Relaxed structures from a DFT study of AlMe2Cl adsorbed on bare Re(0001)

They can include metastable forms and reference structures, such as a clean host or a free molecule. Learned potentials proposed many of the starting structures, and made any amorphous part.

A slab (AlC2ClH6Re64), relaxed in r2SCAN+rVV10 with the first 32 atoms held:
74
Lattice="11.0061 0 0 -5.503 9.5315 0 0 0 28" pbc="T T F"
Re 0 1.589 5
Re 2.752 1.589 5
Re 5.503 1.589 5
Re 8.255 1.589 5
Re -1.376 3.971 5
Re 1.376 3.971 5
Re 4.127 3.971 5
Re 6.879 3.971 5
Re -2.752 6.354 5
Re 0 6.354 5
Re 2.752 6.354 5
Re 5.503 6.354 5
Re -4.127 8.737 5
Re -1.376 8.737 5
Re 1.376 8.737 5
Re 4.127 8.737 5
Re 1.376 0.794 7.226
Re 4.127 0.794 7.226
Re 6.879 0.794 7.226
Re 9.63 0.794 7.226
Re 0 3.177 7.226
Re 2.752 3.177 7.226
Re 5.503 3.177 7.226
Re 8.255 3.177 7.226
Re -1.376 5.56 7.226
Re 1.376 5.56 7.226
Re 4.127 5.56 7.226
Re 6.879 5.56 7.226
Re -2.752 7.943 7.226
Re 0 7.943 7.226
Re 2.752 7.943 7.226
Re 5.503 7.943 7.226
Re -0.006 1.601 9.545
Re 2.754 1.587 9.517
Re 5.498 1.586 9.515
Re 8.256 1.597 9.538
Re 1.363 3.966 9.52
Re 4.126 3.973 9.502
Re 6.884 3.966 9.518
Re -2.752 6.363 9.507
Re -0.002 6.363 9.511
Re 2.75 6.359 9.513
Re 5.502 6.359 9.513
Re -4.125 8.742 9.511
Re -1.377 8.738 9.523
Re 1.37 8.742 9.517
Re 4.124 8.733 9.499
Re -1.375 3.953 9.558
Re 9.629 0.745 11.604
Re 1.385 0.786 11.594
Re 4.13 0.789 11.602
Re 6.874 0.782 11.594
Re 2.767 3.175 11.585
Re 5.486 3.175 11.588
Re -1.377 5.589 11.573
Re 1.395 5.575 11.583
Re 4.128 5.559 11.608
Re 6.861 5.573 11.584
Re -2.755 7.945 11.607
Re 0.004 7.947 11.614
Re 2.753 7.944 11.607
Re 5.499 7.948 11.6
Re 0.045 3.208 11.721
Re 8.206 3.206 11.682
Al -1.215 2.296 13.803
H 0.491 4.731 14.012
C 0.395 3.642 14.072
Cl 7.996 3.591 14.247
H 1.362 3.205 14.318
H 9.183 0.038 14.918
H -0.185 3.552 15.019
H -0.108 0.398 15.117
C 9.898 0.839 15.111
H 9.688 1.239 16.11

A slab (AlC2ClH6Re64), relaxed in r2SCAN+rVV10 with the first 32 atoms held:
74
Lattice="11.0061 0 0 -5.503 9.5315 0 0 0 28" pbc="T T F"
Re 0 1.589 5
Re 2.752 1.589 5
Re 5.503 1.589 5
Re 8.255 1.589 5
Re -1.376 3.971 5
Re 1.376 3.971 5
Re 4.127 3.971 5
Re 6.879 3.971 5
Re -2.752 6.354 5
Re 0 6.354 5
Re 2.752 6.354 5
Re 5.503 6.354 5
Re -4.127 8.737 5
Re -1.376 8.737 5
Re 1.376 8.737 5
Re 4.127 8.737 5
Re 1.376 0.794 7.226
Re 4.127 0.794 7.226
Re 6.879 0.794 7.226
Re 9.63 0.794 7.226
Re 0 3.177 7.226
Re 2.752 3.177 7.226
Re 5.503 3.177 7.226
Re 8.255 3.177 7.226
Re -1.376 5.56 7.226
Re 1.376 5.56 7.226
Re 4.127 5.56 7.226
Re 6.879 5.56 7.226
Re -2.752 7.943 7.226
Re 0 7.943 7.226
Re 2.752 7.943 7.226
Re 5.503 7.943 7.226
Re 0.003 1.586 9.52
Re 5.493 1.587 9.52
Re 8.251 1.589 9.507
Re -1.38 3.974 9.51
Re 1.38 3.97 9.52
Re 4.118 3.971 9.518
Re 6.877 3.975 9.512
Re -2.756 6.354 9.512
Re -0.002 6.357 9.507
Re 2.749 6.361 9.514
Re 5.499 6.357 9.509
Re -4.132 8.745 9.518
Re -1.379 8.747 9.52
Re 1.374 8.738 9.521
Re 4.121 8.736 9.514
Re 2.746 1.592 9.589
Re 6.897 0.801 11.59
Re 9.605 0.801 11.584
Re -0.019 3.188 11.586
Re 5.519 3.19 11.58
Re 8.255 3.185 11.608
Re -1.383 5.555 11.608
Re 1.357 5.579 11.584
Re 4.146 5.579 11.587
Re 6.884 5.557 11.614
Re -2.755 7.922 11.58
Re 0.003 7.923 11.591
Re 2.755 7.941 11.606
Re 5.495 7.917 11.588
Re 1.322 0.759 11.671
Re 4.188 0.759 11.663
Re 2.754 3.241 11.672
H 0.321 0.095 13.731
H 2.831 4.438 13.726
Al 2.648 1.647 13.782
Cl 4.525 0.569 14.286
C 1.077 0.58 14.373
C 2.776 3.543 14.371
H 0.5 1.269 14.998
H 3.677 3.591 14.989
H 1.883 3.704 14.983
H -4.013 9.3 14.979

A slab (AlC2ClH6Re64), relaxed in r2SCAN+rVV10 with the first 32 atoms held:
74
Lattice="11.0061 0 0 -5.503 9.5315 0 0 0 28" pbc="T T F"
Re 0 1.589 5
Re 2.752 1.589 5
Re 5.503 1.589 5
Re 8.255 1.589 5
Re -1.376 3.971 5
Re 1.376 3.971 5
Re 4.127 3.971 5
Re 6.879 3.971 5
Re -2.752 6.354 5
Re 0 6.354 5
Re 2.752 6.354 5
Re 5.503 6.354 5
Re -4.127 8.737 5
Re -1.376 8.737 5
Re 1.376 8.737 5
Re 4.127 8.737 5
Re 1.376 0.794 7.226
Re 4.127 0.794 7.226
Re 6.879 0.794 7.226
Re 9.63 0.794 7.226
Re 0 3.177 7.226
Re 2.752 3.177 7.226
Re 5.503 3.177 7.226
Re 8.255 3.177 7.226
Re -1.376 5.56 7.226
Re 1.376 5.56 7.226
Re 4.127 5.56 7.226
Re 6.879 5.56 7.226
Re -2.752 7.943 7.226
Re 0 7.943 7.226
Re 2.752 7.943 7.226
Re 5.503 7.943 7.226
Re 0.001 1.587 9.518
Re 2.751 1.588 9.523
Re 5.496 1.585 9.509
Re 8.254 1.599 9.518
Re -1.387 3.972 9.54
Re 1.372 3.966 9.515
Re 4.12 3.967 9.509
Re -2.762 6.347 9.544
Re 0.003 6.357 9.499
Re 2.746 6.354 9.509
Re 5.512 6.351 9.519
Re -4.128 8.745 9.513
Re -1.381 8.742 9.513
Re 1.37 8.738 9.516
Re 4.124 8.741 9.502
Re 6.891 3.988 9.558
Re 1.382 0.793 11.602
Re 4.126 0.787 11.614
Re 6.876 0.774 11.588
Re 9.64 0.78 11.591
Re 0.014 3.173 11.596
Re 2.749 3.177 11.608
Re 5.481 3.16 11.573
Re -1.33 5.58 11.605
Re 1.373 5.563 11.601
Re 4.105 5.568 11.579
Re -0.003 7.94 11.604
Re 2.752 7.944 11.609
Re -2.745 7.951 11.591
Re 5.499 7.958 11.582
Re 8.254 3.127 11.677
Re 6.824 5.588 11.729
Al -2.748 4.935 13.803
H 5.307 5.199 14.032
C 6.298 5.657 14.091
Cl 8.038 2.73 14.241
H 6.197 6.713 14.341
H -0.474 5.529 14.894
H 6.669 5.196 15.035
C -1.523 5.746 15.103
H -1.639 6.833 15.122
H -1.752 5.353 16.1

A slab (AlC2ClH6Re64), relaxed in r2SCAN+rVV10 with the first 32 atoms held:
74
Lattice="11.0061 0 0 -5.503 9.5315 0 0 0 28" pbc="T T F"
Re 0 1.589 5
Re 2.752 1.589 5
Re 5.503 1.589 5
Re 8.255 1.589 5
Re -1.376 3.971 5
Re 1.376 3.971 5
Re 4.127 3.971 5
Re 6.879 3.971 5
Re -2.752 6.354 5
Re 0 6.354 5
Re 2.752 6.354 5
Re 5.503 6.354 5
Re -4.127 8.737 5
Re -1.376 8.737 5
Re 1.376 8.737 5
Re 4.127 8.737 5
Re 1.376 0.794 7.226
Re 4.127 0.794 7.226
Re 6.879 0.794 7.226
Re 9.63 0.794 7.226
Re 0 3.177 7.226
Re 2.752 3.177 7.226
Re 5.503 3.177 7.226
Re 8.255 3.177 7.226
Re -1.376 5.56 7.226
Re 1.376 5.56 7.226
Re 4.127 5.56 7.226
Re 6.879 5.56 7.226
Re -2.752 7.943 7.226
Re 0 7.943 7.226
Re 2.752 7.943 7.226
Re 5.503 7.943 7.226
Re 0.004 1.584 9.518
Re 5.494 1.585 9.521
Re 8.252 1.59 9.505
Re -1.38 3.974 9.509
Re 1.381 3.968 9.516
Re 4.119 3.969 9.518
Re 6.877 3.975 9.512
Re -2.755 6.354 9.512
Re -0.001 6.356 9.507
Re 2.751 6.358 9.517
Re 5.499 6.356 9.51
Re -4.13 8.744 9.522
Re -1.378 8.745 9.524
Re 1.377 8.736 9.517
Re 4.122 8.734 9.514
Re 2.749 1.587 9.589
Re 6.905 0.799 11.585
Re 9.604 0.797 11.582
Re -0.021 3.187 11.58
Re 5.521 3.187 11.581
Re 8.255 3.186 11.607
Re -1.385 5.558 11.608
Re 1.361 5.575 11.587
Re 4.144 5.574 11.593
Re 6.885 5.559 11.615
Re -2.752 7.924 11.587
Re 0.006 7.919 11.587
Re 2.754 7.943 11.606
Re 5.498 7.917 11.59
Re 1.318 0.767 11.672
Re 4.187 0.765 11.675
Re 2.75 3.246 11.659
H 0.238 0.246 13.737
H 5.266 0.241 13.73
Al 2.752 1.468 13.782
Cl 2.753 3.634 14.28
C 1.045 0.641 14.378
C 4.462 0.641 14.373
H 0.561 1.403 14.997
H 4.952 1.403 14.987
H -4.155 9.318 14.991
H -1.344 9.321 14.99

A slab (AlC2ClH6Re64), relaxed in r2SCAN+rVV10 with the first 32 atoms held:
74
Lattice="11.0061 0 0 -5.503 9.5315 0 0 0 28" pbc="T T F"
Re 0 1.589 5
Re 2.752 1.589 5
Re 5.503 1.589 5
Re 8.255 1.589 5
Re -1.376 3.971 5
Re 1.376 3.971 5
Re 4.127 3.971 5
Re 6.879 3.971 5
Re -2.752 6.354 5
Re 0 6.354 5
Re 2.752 6.354 5
Re 5.503 6.354 5
Re -4.127 8.737 5
Re -1.376 8.737 5
Re 1.376 8.737 5
Re 4.127 8.737 5
Re 1.376 0.794 7.226
Re 4.127 0.794 7.226
Re 6.879 0.794 7.226
Re 9.63 0.794 7.226
Re 0 3.177 7.226
Re 2.752 3.177 7.226
Re 5.503 3.177 7.226
Re 8.255 3.177 7.226
Re -1.376 5.56 7.226
Re 1.376 5.56 7.226
Re 4.127 5.56 7.226
Re 6.879 5.56 7.226
Re -2.752 7.943 7.226
Re 0 7.943 7.226
Re 2.752 7.943 7.226
Re 5.503 7.943 7.226
Re 2.747 1.589 9.517
Re 5.497 1.588 9.506
Re 8.255 1.601 9.53
Re 1.37 3.962 9.518
Re 4.122 3.968 9.513
Re 6.887 3.971 9.545
Re -2.755 6.349 9.523
Re 0.001 6.36 9.506
Re 2.748 6.353 9.511
Re 5.493 6.358 9.509
Re -4.127 8.741 9.515
Re -1.378 8.737 9.517
Re 1.368 8.732 9.511
Re 4.124 8.739 9.506
Re 0.005 1.587 9.565
Re -1.39 3.963 9.564
Re 1.435 0.762 11.637
Re 4.128 0.792 11.591
Re 6.872 0.77 11.578
Re 9.602 0.757 11.618
Re 2.774 3.196 11.598
Re 5.489 3.173 11.59
Re -1.335 5.586 11.618
Re 1.373 5.558 11.594
Re 4.124 5.566 11.614
Re 6.848 5.598 11.625
Re -2.756 7.929 11.59
Re -0.005 7.937 11.618
Re 2.754 7.94 11.599
Re 5.502 7.916 11.597
Re 0.006 3.236 11.656
Re 8.216 3.151 11.735
Cl 0.047 1.562 13.54
Al -2.731 4.782 13.753
H 7.983 1.754 13.879
C 8.032 2.79 14.216
H 7.095 2.964 14.758
H 8.865 2.809 14.931
H -2.591 6.782 15.345
C -2.595 5.698 15.47
H -1.667 5.414 15.978
H 7.58 5.429 16.128

A slab (Re64), relaxed in r2SCAN+rVV10 with the first 32 atoms held:
64
Lattice="11.0061 0 0 -5.503 9.5315 0 0 0 24" pbc="T T F"
Re 0 1.589 5
Re 2.752 1.589 5
Re 5.503 1.589 5
Re 8.255 1.589 5
Re -1.376 3.971 5
Re 1.376 3.971 5
Re 4.127 3.971 5
Re 6.879 3.971 5
Re -2.752 6.354 5
Re 0 6.354 5
Re 2.752 6.354 5
Re 5.503 6.354 5
Re -4.127 8.737 5
Re -1.376 8.737 5
Re 1.376 8.737 5
Re 4.127 8.737 5
Re 1.376 0.794 7.226
Re 4.127 0.794 7.226
Re 6.879 0.794 7.226
Re 9.63 0.794 7.226
Re 0 3.177 7.226
Re 2.752 3.177 7.226
Re 5.503 3.177 7.226
Re 8.255 3.177 7.226
Re -1.376 5.56 7.226
Re 1.376 5.56 7.226
Re 4.127 5.56 7.226
Re 6.879 5.56 7.226
Re -2.752 7.943 7.226
Re 0 7.943 7.226
Re 2.752 7.943 7.226
Re 5.503 7.943 7.226
Re -0.003 1.59 9.517
Re 2.749 1.59 9.517
Re 5.5 1.59 9.517
Re 8.252 1.59 9.517
Re -1.378 3.973 9.517
Re 1.373 3.973 9.517
Re 4.125 3.973 9.517
Re 6.876 3.973 9.517
Re -2.754 6.356 9.517
Re -0.002 6.356 9.517
Re 2.749 6.356 9.517
Re 5.5 6.356 9.517
Re -4.13 8.739 9.517
Re -1.378 8.739 9.517
Re 1.373 8.739 9.517
Re 4.125 8.739 9.517
Re 1.377 0.794 11.606
Re 4.129 0.794 11.606
Re 6.88 0.794 11.606
Re 9.632 0.794 11.606
Re 0.001 3.177 11.606
Re 2.753 3.177 11.606
Re 5.505 3.177 11.606
Re 8.256 3.177 11.606
Re -1.374 5.56 11.606
Re 1.377 5.56 11.606
Re 4.129 5.56 11.606
Re 6.88 5.56 11.606
Re -2.75 7.942 11.606
Re 0.001 7.943 11.606
Re 2.753 7.943 11.606
Re 5.505 7.943 11.606

A slab (AlC2ClH6Re64), relaxed in rev-vdW-DF2 with the first 32 atoms held:
74
Lattice="11.06 0 0 -5.53 9.5782 0 0 0 28.1372" pbc="T T F"
Re 0 1.597 5.024
Re 2.765 1.597 5.024
Re 5.53 1.597 5.024
Re 8.295 1.597 5.024
Re -1.383 3.99 5.024
Re 1.383 3.99 5.024
Re 4.147 3.99 5.024
Re 6.913 3.99 5.024
Re -2.766 6.385 5.024
Re 0 6.385 5.024
Re 2.766 6.385 5.024
Re 5.53 6.385 5.024
Re -4.147 8.78 5.024
Re -1.383 8.78 5.024
Re 1.383 8.78 5.024
Re 4.147 8.78 5.024
Re 1.383 0.798 7.261
Re 4.147 0.798 7.261
Re 6.913 0.798 7.261
Re 9.677 0.798 7.261
Re 0 3.193 7.261
Re 2.765 3.193 7.261
Re 5.53 3.193 7.261
Re 8.295 3.193 7.261
Re -1.383 5.587 7.261
Re 1.383 5.587 7.261
Re 4.147 5.587 7.261
Re 6.913 5.587 7.261
Re -2.766 7.982 7.261
Re 0 7.982 7.261
Re 2.765 7.982 7.261
Re 5.53 7.982 7.261
Re 0.006 6.389 9.542
Re 4.146 8.783 9.546
Re 0.003 1.595 9.561
Re 2.765 1.596 9.566
Re 5.524 1.593 9.553
Re 8.296 1.606 9.561
Re -1.393 3.991 9.581
Re 1.38 3.986 9.559
Re 4.142 3.985 9.553
Re 6.926 4.007 9.6
Re -2.775 6.377 9.587
Re 2.76 6.385 9.552
Re 5.541 6.381 9.562
Re -4.146 8.787 9.557
Re -1.387 8.785 9.557
Re 1.378 8.781 9.559
Re 6.911 0.776 11.644
Re 9.689 0.782 11.647
Re 5.509 3.173 11.63
Re 4.126 5.596 11.633
Re -2.756 7.99 11.648
Re 5.528 7.996 11.639
Re 1.39 0.796 11.658
Re 4.147 0.791 11.67
Re 8.296 3.146 11.728
Re 0.016 3.189 11.652
Re 2.765 3.193 11.664
Re -1.335 5.605 11.658
Re 1.379 5.589 11.657
Re -0.003 7.977 11.66
Re 2.767 7.982 11.662
Re 6.865 5.613 11.783
Al -2.743 4.982 13.877
H 5.323 5.248 14.049
C 6.332 5.678 14.155
Cl 8.088 2.747 14.288
H 6.253 6.738 14.432
H 6.662 5.164 15.094
H -0.515 5.459 15.106
C -1.562 5.761 15.247
H -1.603 6.861 15.225
H -1.887 5.414 16.243

A slab (AlC2ClH6Re64), relaxed in vdW-DF2 with the first 32 atoms held:
74
Lattice="11.3362 0 0 -5.6681 9.8175 0 0 0 28.84" pbc="T T F"
Re 0 1.637 5.15
Re 2.835 1.637 5.15
Re 5.668 1.637 5.15
Re 8.503 1.637 5.15
Re -1.417 4.09 5.15
Re 1.417 4.09 5.15
Re 4.251 4.09 5.15
Re 7.085 4.09 5.15
Re -2.835 6.545 5.15
Re 0 6.545 5.15
Re 2.835 6.545 5.15
Re 5.668 6.545 5.15
Re -4.251 8.999 5.15
Re -1.417 8.999 5.15
Re 1.417 8.999 5.15
Re 4.251 8.999 5.15
Re 1.417 0.818 7.443
Re 4.251 0.818 7.443
Re 7.085 0.818 7.443
Re 9.919 0.818 7.443
Re 0 3.272 7.443
Re 2.835 3.272 7.443
Re 5.668 3.272 7.443
Re 8.503 3.272 7.443
Re -1.417 5.727 7.443
Re 1.417 5.727 7.443
Re 4.251 5.727 7.443
Re 7.085 5.727 7.443
Re -2.835 8.181 7.443
Re 0 8.181 7.443
Re 2.835 8.181 7.443
Re 5.668 8.181 7.443
Re 0 1.636 9.801
Re 2.832 1.637 9.808
Re 5.662 1.635 9.797
Re 8.5 1.653 9.813
Re -1.433 4.092 9.834
Re 1.415 4.087 9.796
Re 4.248 4.086 9.794
Re 7.098 4.093 9.835
Re -2.837 6.539 9.831
Re -0.002 6.549 9.792
Re 2.831 6.546 9.802
Re 5.668 6.547 9.793
Re -4.25 9.002 9.801
Re -1.422 9.002 9.802
Re 1.412 9.001 9.8
Re 4.25 9.001 9.798
Re 7.081 0.798 11.935
Re 9.927 0.8 11.935
Re 0.023 3.264 11.937
Re 5.645 3.263 11.932
Re 1.416 5.732 11.939
Re 4.253 5.733 11.936
Re -2.83 8.197 11.945
Re 0 8.179 11.949
Re 5.67 8.181 11.943
Re 1.421 0.813 11.951
Re 4.253 0.814 11.954
Re 8.502 3.244 12.042
Re 2.835 3.278 11.954
Re -1.387 5.74 11.98
Re 7.059 5.744 11.988
Re 2.836 8.175 11.956
Al -2.824 5.209 14.426
Cl 8.475 2.907 14.707
H 5.862 5.532 14.894
H -0.204 5.419 14.988
C -1.15 5.846 15.323
C 6.822 5.89 15.266
H -1.061 6.934 15.317
H 6.796 6.982 15.303
H 6.925 5.517 16.295
H -1.302 5.523 16.363

A slab (Re64), relaxed in rev-vdW-DF2 with the first 32 atoms held:
64
Lattice="11.06 0 0 -5.53 9.5782 0 0 0 28.1372" pbc="T T F"
Re 0 1.597 5.024
Re 2.765 1.597 5.024
Re 5.53 1.597 5.024
Re 8.295 1.597 5.024
Re -1.383 3.99 5.024
Re 1.383 3.99 5.024
Re 4.147 3.99 5.024
Re 6.913 3.99 5.024
Re -2.766 6.385 5.024
Re 0 6.385 5.024
Re 2.766 6.385 5.024
Re 5.53 6.385 5.024
Re -4.147 8.78 5.024
Re -1.383 8.78 5.024
Re 1.383 8.78 5.024
Re 4.147 8.78 5.024
Re 1.383 0.798 7.261
Re 4.147 0.798 7.261
Re 6.913 0.798 7.261
Re 9.677 0.798 7.261
Re 0 3.193 7.261
Re 2.765 3.193 7.261
Re 5.53 3.193 7.261
Re 8.295 3.193 7.261
Re -1.383 5.587 7.261
Re 1.383 5.587 7.261
Re 4.147 5.587 7.261
Re 6.913 5.587 7.261
Re -2.766 7.982 7.261
Re 0 7.982 7.261
Re 2.765 7.982 7.261
Re 5.53 7.982 7.261
Re -0.001 1.597 9.561
Re 2.764 1.597 9.561
Re 5.529 1.597 9.561
Re 8.294 1.597 9.561
Re -1.384 3.991 9.561
Re 1.381 3.991 9.561
Re 4.146 3.991 9.561
Re 6.911 3.991 9.561
Re -2.766 6.386 9.561
Re -0.001 6.386 9.561
Re 2.764 6.386 9.561
Re 5.529 6.386 9.561
Re -4.149 8.781 9.561
Re -1.384 8.781 9.561
Re 1.381 8.781 9.561
Re 4.146 8.781 9.561
Re 1.385 0.796 11.662
Re 4.15 0.796 11.662
Re 6.915 0.796 11.662
Re 9.68 0.796 11.662
Re 0.003 3.191 11.662
Re 2.768 3.191 11.662
Re 5.533 3.191 11.662
Re 8.298 3.191 11.662
Re -1.38 5.586 11.662
Re 1.385 5.586 11.662
Re 4.15 5.586 11.662
Re 6.915 5.586 11.662
Re -2.762 7.98 11.662
Re 0.003 7.98 11.662
Re 2.768 7.98 11.662
Re 5.533 7.98 11.662

A slab (AlC2ClH6Re64), relaxed in rev-vdW-DF2 with the first 32 atoms held:
74
Lattice="11.06 0 0 -5.53 9.5782 0 0 0 28.1372" pbc="T T F"
Re 0 1.597 5.024
Re 2.765 1.597 5.024
Re 5.53 1.597 5.024
Re 8.295 1.597 5.024
Re -1.383 3.99 5.024
Re 1.383 3.99 5.024
Re 4.147 3.99 5.024
Re 6.913 3.99 5.024
Re -2.766 6.385 5.024
Re 0 6.385 5.024
Re 2.766 6.385 5.024
Re 5.53 6.385 5.024
Re -4.147 8.78 5.024
Re -1.383 8.78 5.024
Re 1.383 8.78 5.024
Re 4.147 8.78 5.024
Re 1.383 0.798 7.261
Re 4.147 0.798 7.261
Re 6.913 0.798 7.261
Re 9.677 0.798 7.261
Re 0 3.193 7.261
Re 2.765 3.193 7.261
Re 5.53 3.193 7.261
Re 8.295 3.193 7.261
Re -1.383 5.587 7.261
Re 1.383 5.587 7.261
Re 4.147 5.587 7.261
Re 6.913 5.587 7.261
Re -2.766 7.982 7.261
Re 0 7.982 7.261
Re 2.765 7.982 7.261
Re 5.53 7.982 7.261
Re 5.525 1.596 9.55
Re 0.004 6.391 9.55
Re 4.145 8.781 9.55
Re 0.007 1.595 9.607
Re 2.763 1.596 9.561
Re 8.297 1.608 9.572
Re -1.394 3.983 9.604
Re 1.379 3.982 9.561
Re 4.145 3.987 9.557
Re 6.923 3.99 9.587
Re -2.767 6.379 9.567
Re 2.763 6.384 9.554
Re 5.522 6.388 9.552
Re -4.145 8.784 9.557
Re -1.383 8.78 9.56
Re 1.377 8.775 9.555
Re 4.149 0.795 11.647
Re 6.907 0.773 11.635
Re 5.516 3.186 11.646
Re -2.767 7.969 11.645
Re 1.442 0.765 11.69
Re 9.649 0.76 11.673
Re 0.009 3.248 11.705
Re 2.79 3.211 11.655
Re -1.343 5.613 11.672
Re 1.381 5.584 11.65
Re 4.146 5.592 11.669
Re 6.882 5.624 11.679
Re -0.003 7.975 11.672
Re 2.768 7.977 11.655
Re 5.531 7.952 11.652
Re 8.259 3.17 11.783
Cl 0.047 1.569 13.602
Al -2.739 4.813 13.819
H 7.994 1.779 13.915
C 8.067 2.813 14.282
H 7.127 2.99 14.836
H 8.912 2.798 14.995
H -2.496 6.826 15.401
C -2.612 5.743 15.543
H -1.749 5.372 16.118
H 7.541 5.565 16.144

A slab (AlC2ClH6Re64), relaxed in vdW-DF2 with the first 32 atoms held:
74
Lattice="11.3362 0 0 -5.6681 9.8175 0 0 0 28.84" pbc="T T F"
Re 0 1.637 5.15
Re 2.835 1.637 5.15
Re 5.668 1.637 5.15
Re 8.503 1.637 5.15
Re -1.417 4.09 5.15
Re 1.417 4.09 5.15
Re 4.251 4.09 5.15
Re 7.085 4.09 5.15
Re -2.835 6.545 5.15
Re 0 6.545 5.15
Re 2.835 6.545 5.15
Re 5.668 6.545 5.15
Re -4.251 8.999 5.15
Re -1.417 8.999 5.15
Re 1.417 8.999 5.15
Re 4.251 8.999 5.15
Re 1.417 0.818 7.443
Re 4.251 0.818 7.443
Re 7.085 0.818 7.443
Re 9.919 0.818 7.443
Re 0 3.272 7.443
Re 2.835 3.272 7.443
Re 5.668 3.272 7.443
Re 8.503 3.272 7.443
Re -1.417 5.727 7.443
Re 1.417 5.727 7.443
Re 4.251 5.727 7.443
Re 7.085 5.727 7.443
Re -2.835 8.181 7.443
Re 0 8.181 7.443
Re 2.835 8.181 7.443
Re 5.668 8.181 7.443
Re 2.831 1.634 9.808
Re 5.666 1.637 9.791
Re 8.507 1.633 9.801
Re -1.42 4.091 9.848
Re 1.41 4.084 9.808
Re 4.25 4.09 9.801
Re 7.088 4.096 9.825
Re -2.839 6.539 9.815
Re 0.003 6.548 9.794
Re 2.834 6.543 9.8
Re 5.665 6.545 9.806
Re -4.25 9.005 9.804
Re -1.416 9 9.797
Re 1.414 8.996 9.803
Re 4.249 9.003 9.804
Re 0.004 1.637 9.856
Re 4.254 0.814 11.94
Re 7.09 0.81 11.93
Re 2.86 3.292 11.945
Re 5.658 3.262 11.942
Re 1.418 5.725 11.94
Re 5.674 8.14 11.945
Re -2.838 8.18 11.928
Re 0.002 8.176 11.948
Re 2.838 8.175 11.949
Re 1.468 0.788 11.988
Re 9.877 0.785 11.982
Re 0.017 3.324 12.001
Re 8.458 3.263 11.993
Re 4.25 5.729 11.963
Re 7.082 5.743 11.996
Re -1.396 5.754 11.98
Cl 0.014 1.602 14.039
Al -2.489 4.752 14.315
H 7.955 2.204 14.746
H -1.205 6.922 15.136
C 8.2 3.118 15.286
C -1.828 6.144 15.577
H 7.294 3.437 15.817
H 8.971 2.877 16.028
H -2.703 6.633 16.023
H -1.266 5.659 16.383

A slab (Re64), relaxed in vdW-DF2 with the first 32 atoms held:
64
Lattice="11.3362 0 0 -5.6681 9.8175 0 0 0 28.84" pbc="T T F"
Re 0 1.637 5.15
Re 2.835 1.637 5.15
Re 5.668 1.637 5.15
Re 8.503 1.637 5.15
Re -1.417 4.09 5.15
Re 1.417 4.09 5.15
Re 4.251 4.09 5.15
Re 7.085 4.09 5.15
Re -2.835 6.545 5.15
Re 0 6.545 5.15
Re 2.835 6.545 5.15
Re 5.668 6.545 5.15
Re -4.251 8.999 5.15
Re -1.417 8.999 5.15
Re 1.417 8.999 5.15
Re 4.251 8.999 5.15
Re 1.417 0.818 7.443
Re 4.251 0.818 7.443
Re 7.085 0.818 7.443
Re 9.919 0.818 7.443
Re 0 3.272 7.443
Re 2.835 3.272 7.443
Re 5.668 3.272 7.443
Re 8.503 3.272 7.443
Re -1.417 5.727 7.443
Re 1.417 5.727 7.443
Re 4.251 5.727 7.443
Re 7.085 5.727 7.443
Re -2.835 8.181 7.443
Re 0 8.181 7.443
Re 2.835 8.181 7.443
Re 5.668 8.181 7.443
Re -0.001 1.637 9.805
Re 2.832 1.637 9.805
Re 5.666 1.637 9.805
Re 8.501 1.637 9.804
Re -1.419 4.091 9.805
Re 1.416 4.091 9.805
Re 4.25 4.092 9.805
Re 7.084 4.091 9.804
Re -2.836 6.546 9.804
Re -0.001 6.545 9.805
Re 2.832 6.546 9.805
Re 5.666 6.545 9.805
Re -4.253 9 9.805
Re -1.419 9 9.805
Re 1.416 9 9.805
Re 4.249 8.999 9.805
Re 1.42 0.816 11.954
Re 4.253 0.817 11.954
Re 7.088 0.816 11.954
Re 9.921 0.817 11.954
Re 0.002 3.271 11.954
Re 2.836 3.27 11.954
Re 5.672 3.271 11.954
Re 8.504 3.271 11.953
Re -1.415 5.724 11.953
Re 1.419 5.725 11.954
Re 4.253 5.725 11.955
Re 7.088 5.724 11.953
Re -2.832 8.178 11.954
Re 0.002 8.179 11.954
Re 2.836 8.178 11.955
Re 5.671 8.179 11.954
